Relaxed structures: R-3m Bi4Se3(0001) on Pm-3m ThTe(110)

5 cells of Bi4Se3(0001) on 4 of ThTe(110), with [10-10] along [001]; the film is strained by +4.0% and +1.9% in the plane and −4.9% along its normal. The learned potential PET-MAD placed the film on the substrate, for up to three pairs of terminations. DFT then relaxed up to 6 Å on each side of the interface, with the rest of the substrate held and the rest of the film rigid, and the same atoms of each slab alone.

The interface (20 Bi, 15 Se, 20 Te and 20 Th atoms), relaxed in r2SCAN+rVV10:
75
Lattice="-7.704 0 0 -3.852 -10.895 0 0 0 38.4" pbc="T T F"
Te -9.64 -8.165 6.889
Te -5.788 -8.165 6.889
Te -5.788 -2.717 6.889
Te -1.936 -2.717 6.889
Th -7.718 -10.887 7.227
Th -3.866 -10.887 7.227
Th -7.718 -5.439 7.227
Th -3.866 -5.439 7.227
Th -7.709 -8.168 9.706
Th -3.857 -8.168 9.706
Th -7.709 -2.72 9.706
Th -3.857 -2.72 9.706
Te -9.636 -10.894 9.763
Te -5.784 -10.894 9.763
Te -5.784 -5.446 9.763
Te -1.932 -5.446 9.763
Te -9.63 -8.171 12.442
Te -5.778 -8.171 12.442
Th -7.704 -5.448 12.442
Th -3.852 -5.448 12.442
Te -5.778 -2.724 12.442
Te -1.926 -2.724 12.442
Th -3.852 0 12.442
Th 0 0 12.442
Te -5.72 -0.007 15.101
Te -1.947 0.001 15.087
Th -7.692 -8.186 15.166
Th -3.854 -8.197 15.177
Te -9.626 -5.454 15.197
Te -5.777 -5.447 15.201
Th -7.705 -2.708 15.181
Th -3.84 -2.717 15.163
Te -9.615 -8.267 17.731
Te -5.765 -2.641 17.733
Te -5.787 -8.2 17.814
Te -1.944 -2.706 17.811
Th -7.557 -10.894 17.935
Th -3.861 -5.476 18.056
Th -7.71 -5.43 18.061
Th -7.544 -0.036 18.967
Se -9.632 -5.88 20.238
Se -5.774 -5.04 20.255
Se -5.013 -0.023 20.454
Se -4.049 -8.904 21.053
Se -7.92 -2.025 21.059
Bi -2.065 -0.02 21.314
Bi -5.892 -6.905 22.332
Bi -1.995 -4.123 22.378
Bi -4.903 -2.78 22.442
Bi -8.852 -8.344 22.521
Se -2.587 -6.489 24.067
Se -6.415 -4.5 24.057
Se -10.405 -10.887 24.446
Se -6.796 -8.824 24.399
Se -2.955 -2.102 24.376
Bi -4.094 -8.736 26.065
Bi -7.946 -6.556 26.065
Bi -4.094 -4.378 26.065
Bi -7.946 -2.199 26.065
Bi -4.094 -0.019 26.065
Se -9.249 -8.734 27.502
Se -5.397 -6.555 27.502
Se -9.249 -4.376 27.502
Se -5.397 -2.197 27.502
Se -1.545 -0.018 27.502
Bi -6.706 -8.736 29.94
Bi -2.854 -6.557 29.94
Bi -6.706 -4.378 29.94
Bi -2.854 -2.199 29.94
Bi -6.706 -0.02 29.94
Bi -4.155 -8.736 31.616
Bi -8.007 -6.557 31.616
Bi -4.155 -4.378 31.616
Bi -8.007 -2.199 31.616
Bi -4.155 -0.02 31.616

The strained slab of R-3m Bi4Se3(0001) alone (20 Bi and 15 Se atoms), relaxed in r2SCAN+rVV10:
35
Lattice="-7.704 0 0 -3.852 -10.895 0 0 0 24" pbc="T T F"
Se -3.982 -8.737 6.738
Se -7.834 -6.558 6.738
Se -3.982 -4.379 6.738
Se -7.834 -2.2 6.738
Se -3.982 -0.021 6.738
Bi -9.124 -8.735 8.121
Bi -5.272 -6.556 8.121
Bi -9.124 -4.377 8.121
Bi -5.272 -2.197 8.121
Bi -1.42 -0.018 8.121
Se -6.579 -8.736 9.958
Se -2.727 -6.557 9.958
Se -6.579 -4.378 9.958
Se -2.727 -2.199 9.958
Se -6.579 -0.02 9.958
Bi -4.023 -8.736 11.711
Bi -7.875 -6.557 11.711
Bi -4.023 -4.378 11.711
Bi -7.875 -2.199 11.711
Bi -4.023 -0.02 11.711
Se -9.178 -8.734 13.148
Se -5.326 -6.555 13.148
Se -9.178 -4.376 13.148
Se -5.326 -2.197 13.148
Se -1.474 -0.018 13.148
Bi -6.636 -8.737 15.586
Bi -2.783 -6.558 15.586
Bi -6.636 -4.379 15.586
Bi -2.784 -2.2 15.586
Bi -6.636 -0.021 15.586
Bi -4.085 -8.736 17.262
Bi -7.937 -6.557 17.262
Bi -4.085 -4.378 17.262
Bi -7.937 -2.199 17.262
Bi -4.085 -0.02 17.262

The interface (20 Bi, 15 Se, 20 Te and 20 Th atoms), relaxed in r2SCAN+rVV10:
75
Lattice="-7.704 0 0 -3.852 -10.895 0 0 0 38.4" pbc="T T F"
Te -9.64 -8.165 6.973
Te -5.788 -8.165 6.973
Te -5.788 -2.717 6.973
Te -1.936 -2.717 6.973
Th -7.718 -10.887 7.311
Th -3.866 -10.887 7.311
Th -7.718 -5.439 7.311
Th -3.866 -5.439 7.311
Te -9.636 -10.894 9.847
Te -5.784 -10.894 9.847
Th -7.709 -8.168 9.79
Th -3.857 -8.168 9.79
Te -5.784 -5.446 9.847
Te -1.932 -5.446 9.847
Th -7.709 -2.72 9.79
Th -3.857 -2.72 9.79
Te -9.63 -8.171 12.526
Te -5.778 -8.171 12.526
Th -7.704 -5.448 12.526
Th -3.852 -5.448 12.526
Te -5.778 -2.724 12.526
Te -1.926 -2.724 12.526
Th -3.852 0 12.526
Th 0 0 12.526
Te -5.778 0.001 15.247
Te -1.927 -0.002 15.248
Th -7.702 -8.164 15.284
Th -3.851 -8.173 15.268
Te -9.613 -5.449 15.259
Te -5.8 -5.449 15.269
Th -7.703 -2.734 15.284
Th -3.851 -2.723 15.27
Th -3.849 -10.877 17.911
Te -9.64 -8.173 17.93
Te -5.76 -8.183 17.914
Th -3.854 -5.451 17.892
Te -5.761 -2.715 17.916
Te -1.934 -2.724 17.929
Th -3.849 -0.021 17.916
Th -7.706 -5.446 18.019
Bi -7.632 -7.561 21.037
Bi -7.628 -3.417 21.033
Bi -3.794 -9.867 21.091
Bi -3.797 -1.09 21.087
Bi -3.762 -5.483 21.166
Bi -8.923 -9.791 22.724
Bi -5.128 -7.669 22.746
Bi -5.122 -3.296 22.741
Bi -1.222 -1.181 22.711
Bi -8.897 -5.489 22.85
Se -6.377 -9.873 24.976
Se -10.231 -7.675 25.017
Se -6.373 -5.491 24.978
Se -2.534 -3.304 25.018
Se -6.378 -1.109 24.983
Bi -3.846 -9.835 26.473
Bi -7.699 -7.656 26.473
Bi -3.846 -5.477 26.473
Bi -7.698 -3.298 26.473
Bi -3.846 -1.119 26.473
Se -9.001 -9.832 28.226
Se -5.149 -7.653 28.226
Se -9.001 -5.474 28.226
Se -5.149 -3.295 28.226
Se -1.297 -1.116 28.226
Bi -6.447 -9.827 30.061
Bi -10.299 -7.648 30.061
Bi -6.447 -5.469 30.061
Bi -2.595 -3.29 30.061
Bi -6.447 -1.111 30.061
Se -3.891 -9.827 31.446
Se -7.743 -7.648 31.446
Se -3.891 -5.469 31.446
Se -7.743 -3.29 31.446
Se -3.891 -1.111 31.446

The strained slab of R-3m Bi4Se3(0001) alone (20 Bi and 15 Se atoms), relaxed in r2SCAN+rVV10:
35
Lattice="-7.704 0 0 -3.852 -10.895 0 0 0 24" pbc="T T F"
Bi -3.777 -9.845 6.761
Bi -7.629 -7.666 6.761
Bi -3.777 -5.487 6.761
Bi -7.629 -3.308 6.761
Bi -3.777 -1.129 6.761
Bi -8.926 -9.847 8.423
Bi -5.074 -7.668 8.423
Bi -8.926 -5.489 8.423
Bi -5.074 -3.309 8.423
Bi -1.222 -1.131 8.423
Se -6.373 -9.852 10.839
Se -10.225 -7.673 10.839
Se -6.373 -5.494 10.838
Se -2.521 -3.315 10.839
Se -6.373 -1.136 10.839
Bi -3.821 -9.85 12.291
Bi -7.673 -7.671 12.291
Bi -3.821 -5.492 12.291
Bi -7.673 -3.313 12.291
Bi -3.821 -1.134 12.291
Se -8.976 -9.846 14.045
Se -5.124 -7.667 14.045
Se -8.976 -5.488 14.045
Se -5.124 -3.309 14.045
Se -1.272 -1.13 14.045
Bi -6.422 -9.842 15.88
Bi -10.274 -7.663 15.88
Bi -6.422 -5.484 15.88
Bi -2.57 -3.305 15.88
Bi -6.422 -1.126 15.88
Se -3.866 -9.842 17.264
Se -7.718 -7.663 17.264
Se -3.866 -5.484 17.264
Se -7.718 -3.305 17.264
Se -3.866 -1.126 17.264
